Relaxed surfaces of Ca2ReC2 (Pnma)

Miller indices refer to the conventional cell with roughly a = 6.5 Å, b = 5.2 Å, c = 9.9 Å. A slab's termination, or an adsorbate's site, needn't be the most stable one. Unless it was free, the lattice is the bulk crystal's, which may come from another functional.

A (011) slab (24 C, 24 Ca and 12 Re atoms), relaxed in PBEsol:
60
Lattice="6.6821 0 0 0 11.3594 0 0 0 28.4647" pbc="T T F"
Ca 5.989 0.836 7.671
Ca 4.034 6.515 7.671
C 4.715 2.677 8.412
C 5.309 8.357 8.412
Ca 2.219 3.159 8.814
Ca 1.122 8.839 8.814
Re 5.207 4.248 9.194
Re 4.816 9.928 9.194
C 0.356 4.949 9.503
C 2.985 10.628 9.503
C 3.632 5.253 9.702
C 6.391 10.933 9.702
Re 1.5 0.357 10.002
Re 1.841 6.037 10.002
Ca 4.513 1.315 10.637
Ca 5.51 6.995 10.637
C 1.935 1.909 10.915
C 1.406 7.589 10.915
Ca 0.268 3.658 11.769
Ca 3.073 9.338 11.769
Ca 3.615 4.328 12.1
Ca 6.409 10.007 12.1
C 4.699 0.343 12.968
C 5.324 6.023 12.968
Ca 2.095 0.977 13.289
Ca 1.246 6.656 13.289
Re 5.103 1.944 13.786
Re 4.92 7.624 13.786
C 0.211 2.7 14.164
C 3.13 8.379 14.164
C 3.552 2.98 14.301
C 6.471 8.66 14.301
Re 1.762 3.736 14.679
Re 1.579 9.415 14.679
Ca 5.436 4.703 15.175
Ca 4.587 10.383 15.175
C 1.358 5.336 15.497
C 1.983 11.016 15.497
Ca 0.273 1.352 16.365
Ca 3.068 7.032 16.365
Ca 3.609 2.022 16.696
Ca 6.414 7.701 16.696
C 5.276 3.771 17.55
C 4.747 9.451 17.55
Ca 1.172 4.365 17.828
Ca 2.169 10.045 17.828
Re 4.841 5.323 18.463
Re 5.182 11.003 18.463
C 0.291 0.427 18.763
C 3.05 6.107 18.763
C 3.697 0.731 18.962
C 6.326 6.411 18.962
Re 1.866 1.432 19.27
Re 1.475 7.111 19.27
Ca 5.56 2.52 19.651
Ca 4.463 8.2 19.651
C 1.373 3.003 20.052
C 1.968 8.682 20.052
Ca 2.648 4.844 20.794
Ca 0.693 10.524 20.794

A (010) slab (24 C, 24 Ca and 12 Re atoms), relaxed in PBEsol:
60
Lattice="6.6821 0 0 0 10.1303 0 0 0 27.8685" pbc="T T F"
C 1.32 5.351 7.422
C 4.661 9.844 7.422
Re 5.135 1.503 7.549
C 0.268 2.385 7.502
C 3.609 2.68 7.502
Re 1.794 3.562 7.549
Ca 2.156 0.547 7.619
Ca 5.497 4.518 7.619
Ca 3.008 7.19 7.626
Ca 6.349 8.006 7.626
Re 4.905 6.59 9.984
Re 1.564 8.605 9.984
C 1.972 0.273 10.089
Ca 0.238 2.202 10.091
Ca 3.579 2.863 10.091
C 5.313 4.792 10.089
Ca 1.236 5.489 10.087
C 3.115 7.45 10.052
C 6.456 7.746 10.052
Ca 4.577 9.706 10.087
C 1.372 5.338 12.64
Ca 3.094 7.263 12.625
Ca 6.435 7.933 12.625
C 4.713 9.858 12.64
Ca 2.094 0.46 12.662
Re 5.107 1.527 12.695
C 0.212 2.383 12.678
C 3.553 2.682 12.678
Re 1.766 3.538 12.695
Ca 5.435 4.605 12.662
C 1.969 0.273 15.229
Ca 0.247 2.197 15.243
Ca 3.588 2.868 15.243
C 5.311 4.793 15.229
Ca 1.247 5.525 15.207
Re 4.916 6.592 15.174
C 3.129 7.448 15.19
C 6.47 7.747 15.19
Re 1.575 8.603 15.174
Ca 4.588 9.67 15.207
Ca 2.105 0.424 17.782
C 0.226 2.384 17.817
C 3.568 2.681 17.817
Ca 5.446 4.641 17.782
C 1.369 5.338 17.78
Ca 3.103 7.267 17.778
Ca 6.444 7.929 17.778
C 4.71 9.857 17.78
Re 5.118 1.525 17.885
Re 1.777 3.54 17.885
Ca 0.333 2.124 20.243
Ca 3.674 2.941 20.243
Ca 1.185 5.613 20.25
Ca 4.526 9.583 20.25
Re 4.888 6.569 20.32
Re 1.547 8.627 20.32
C 2.021 0.286 20.447
C 5.362 4.779 20.447
C 3.073 7.45 20.367
C 6.414 7.745 20.367

A (101) slab (16 C, 16 Ca and 8 Re atoms), relaxed in PBEsol:
40
Lattice="5.1394 0 0 0 12.1356 0 0 0 25.2307" pbc="T T F"
Re 1.285 10.647 7.576
Ca 3.855 0.226 8.276
C 1.285 0.26 8.267
Ca 1.285 6.4 8.349
C 1.285 3.745 8.643
Ca 3.855 3.982 8.639
C 3.855 6.519 8.677
C 1.285 9.481 8.93
Ca 3.855 9.135 8.968
Re 1.285 1.997 9.26
Re 3.855 6.445 10.523
C 3.855 11.316 10.732
Ca 1.285 11.389 10.664
Ca 3.855 1.769 11.227
C 1.285 1.861 11.176
Ca 1.285 4.547 11.232
C 3.855 4.711 11.224
C 3.855 8.227 11.428
Ca 1.285 8.087 11.502
Re 3.855 10.035 12.071
Re 1.285 2.1 13.16
Ca 3.855 4.049 13.729
C 1.285 3.909 13.802
C 1.285 7.424 14.007
Ca 3.855 7.589 13.998
Ca 1.285 10.367 14.003
C 3.855 10.274 14.055
C 1.285 0.819 14.498
Ca 3.855 0.747 14.566
Re 1.285 5.69 14.708
Re 3.855 10.139 15.971
C 3.855 2.654 16.301
Ca 1.285 3.001 16.263
C 1.285 5.616 16.553
Ca 1.285 8.153 16.591
C 3.855 8.391 16.588
Ca 3.855 5.736 16.881
Ca 1.285 11.909 16.955
C 3.855 11.876 16.964
Re 3.855 1.488 17.654

A (112) slab (32 C, 32 Ca and 16 Re atoms), relaxed in PBEsol:
80
Lattice="8.4299 0 0 -2.1633 13.0003 0 0 0 27.776" pbc="T T F"
C 8.13 1.568 8.225
Ca 0.285 5.22 8.164
Ca 3.62 2.039 8.295
Re 6.786 2.836 8.338
Re 1.049 0.223 8.442
C -1.117 7.321 8.61
C 2.385 3.982 8.789
Ca 2.864 7.75 8.837
C -1.93 11.701 8.891
Ca 6.064 9.428 8.958
Ca 0.882 10.912 9.266
C 7.18 3.928 9.696
Ca 4.445 12.989 9.747
C 2.338 0.457 9.842
Ca 5.648 5.938 9.758
Re 0.067 7.872 9.898
Re 2.675 5.031 10.248
C 1.414 6.475 10.233
Ca 0.779 2.48 10.405
C 4.325 8.712 10.494
C -0.357 9.519 10.733
Re 3.697 0.24 11.228
C 2.698 11.678 11.186
Ca 5.61 2.731 11.322
Ca -1.512 11.926 11.428
Re 4.039 10.265 11.495
C 4.165 4.951 11.58
Ca -0.129 5.341 11.914
C 7.722 1.193 12.054
Ca 2.952 7.275 12.271
Ca 6.427 8.288 12.321
C 3.96 1.346 12.671
Ca 1.09 10.267 12.701
Re 5.35 5.277 13.039
C 5.263 10.578 12.959
Ca 2.568 3.548 13.095
Re 8.006 2.42 13.408
C 6.753 3.899 13.385
Ca 3.886 12.773 13.417
C 1.279 6.134 13.864
C 4.988 6.867 13.912
Ca 2.38 0.227 14.359
C -0.486 9.101 14.391
Re -1.739 10.58 14.368
Re 0.917 7.724 14.737
Ca 3.699 9.452 14.681
C 1.003 2.422 14.817
Ca 5.176 2.733 15.075
C 2.307 11.654 15.105
Ca -0.16 4.712 15.455
Ca 3.315 5.725 15.505
C -1.455 11.807 15.722
Ca 6.396 7.659 15.862
C 2.101 8.05 16.196
Ca 7.778 1.074 16.348
Re 2.228 2.735 16.281
Ca 0.657 10.269 16.454
Re 2.57 12.761 16.548
C 3.568 1.323 16.59
C 6.624 3.481 17.043
C 1.941 4.288 17.282
Ca 5.488 10.52 17.371
C 4.852 6.525 17.543
Re 3.592 7.97 17.528
Re 6.2 5.128 17.878
C 3.929 12.543 17.934
Ca 1.821 0.011 18.029
Ca 0.619 7.062 18.018
C -0.914 9.073 18.08
Ca 5.384 2.088 18.51
Ca 0.203 3.572 18.818
C 8.197 1.299 18.885
Ca 3.402 5.25 18.939
C 3.882 9.019 18.987
C 7.383 5.68 19.166
Re 5.217 12.777 19.334
Re -0.519 10.164 19.438
Ca 2.647 10.962 19.481
Ca 5.982 7.78 19.612
C -1.863 11.432 19.551
